Relaxed point defects in Ta9AsO25 (I-4)

Each is one defect in a periodic cell, named by the atoms that it adds and removes. Nearby atoms may have rearranged, and its site needn't be the most stable one. Unless it was free, the lattice is the bulk crystal's, which may come from another functional.

One O vacancy (As3O74Ta27), relaxed in r2SCAN:
104
Lattice="0 0 -11.4855 7.8486 7.8486 -5.7427 0 -15.6973 11.4855" pbc="T T T"
Ta 6.001 2.77 -13.409
O 7.674 3.494 -13.431
O 5.058 4.448 -13.314
O 1.853 0.757 -11.488
Ta 3.52 1.486 -11.474
O 5.548 2.47 -11.466
O 5.398 -2.309 -9.593
O 3.96 1.757 -9.568
Ta 6.017 2.788 -9.583
O 7.678 3.506 -9.59
O 5.041 4.44 -9.579
O 6.716 0.868 -9.516
O 6.082 -3.881 -7.677
Ta 1.644 -3.45 -7.678
O 3.423 -2.75 -7.72
O 0.834 -1.808 -7.666
Ta 5.101 -1.833 -7.656
O 7.026 -1.128 -7.696
Ta 0.011 -0.001 -7.664
O 1.825 0.828 -7.652
Ta 3.457 1.656 -7.652
O 4.397 -0.152 -7.645
O 5.535 2.509 -7.649
O 0.847 -6.685 -5.806
O 7.106 -5.988 -5.758
O 4.468 -5.104 -5.781
Ta 6.232 -4.38 -5.766
O 1.793 -3.952 -5.776
O 5.371 -2.296 -5.777
Ta 6.041 2.691 -5.752
O 7.692 3.467 -5.773
O 3.455 -7.687 -5.737
Ta 2.766 -6.013 -5.747
O 3.944 1.811 -5.732
O 5.099 4.444 -5.704
O 6.685 0.882 -5.637
O 2.47 -5.545 -3.859
O 6.102 -3.877 -3.86
Ta 1.697 -3.425 -3.86
O 3.446 -2.764 -3.881
O 6.967 -1.074 -3.911
O 3.886 -9.615 -3.805
O 1.139 -8.68 -3.803
O 7.847 -7.843 -3.837
O 0.857 -1.794 -3.848
Ta 5.172 -1.784 -3.833
O 4.351 -0.153 -3.813
Ta 0.019 0.003 -3.837
O 1.807 0.861 -3.836
Ta 3.456 1.656 -3.817
O 5.518 2.524 -3.8
As 0.004 -7.84 -2.886
O 4.45 -5.084 -1.983
Ta 6.228 -4.395 -1.958
O 2.255 -10.268 -1.873
Ta 4.39 -9.465 -1.913
O 6.032 -8.666 -1.915
O 3.471 -7.663 -1.877
O 0.866 -6.753 -1.925
Ta 2.764 -5.98 -1.92
O 7.047 -6.025 -1.94
O 1.791 -3.956 -1.943
O 5.385 -2.316 -1.95
O 6.713 0.874 -1.871
O 3.968 1.763 -1.891
O 7.011 -1.13 -0.073
O 2.744 -12.369 0.019
O 0.177 -11.209 -0.019
Ta 1.947 -10.758 -0.003
O 3.817 -9.609 0.014
O 7.837 -7.837 -0.01
O 2.5 -5.518 -0.042
O 6.072 -3.888 -0.032
Ta 1.633 -3.451 -0.027
O 3.423 -2.748 -0.042
Ta 5.14 -1.921 -0.006
O 0.816 -1.816 -0.013
O 4.435 -0.21 0.006
As 0.132 -7.992 0.725
O 0.891 -6.769 1.758
O 2.243 -10.256 1.896
Ta 4.396 -9.456 1.927
O 6.045 -8.688 1.906
O 3.488 -7.664 1.907
Ta 2.678 -6.022 1.911
O 7.015 -6.043 1.914
O 4.419 -5.076 1.86
Ta 6.171 -4.423 1.906
O 1.775 -3.962 1.886
O 2.756 -12.261 3.803
O 0.171 -11.294 3.82
Ta 1.84 -10.574 3.819
O 3.88 -9.624 3.83
O 7.845 -7.847 3.822
O 2.478 -5.54 3.802
O 1.151 -8.674 3.879
As 0.002 -7.826 4.772
O 6.023 -8.642 5.742
Ta 7.836 -7.85 5.734
O 2.306 -10.339 5.758
Ta 4.407 -9.522 5.756
O 0.162 -11.316 7.622
O 2.764 -12.257 7.745
Ta 1.819 -10.595 7.651
